Relaxed crystal structures

Rh2Cu3 (R-3m), relaxed in r2SCAN:
{"group": "R-3m", "cell": {"a": 2.633, "c": 31.397}, "sites": [["Rh", "6c", 0, 0, 0.2016], ["Cu", "3a", 0, 0, 0], ["Cu", "6c", 0, 0, 0.397]]}

Ac3Rh2 (R-3), relaxed in r2SCAN:
{"group": "R-3", "cell": {"a": 9.325, "c": 17.684}, "sites": [["Ac", "3a", 0, 0, 0], ["Ac", "6c", 0, 0, 0.2035], ["Ac", "18f", 0.0895, 0.4017, 0.0748], ["Rh", "18f", 0.9441, 0.6903, 0.0966]]}

Ni3Rh2 (Immm), relaxed in OFR2:
{"group": "Immm", "cell": {"a": 2.582, "b": 3.59, "c": 12.83}, "sites": [["Ni", "2a", 0, 0, 0], ["Ni", "4i", 0, 0, 0.2008], ["Rh", "4i", 0, 0, 0.3972]]}
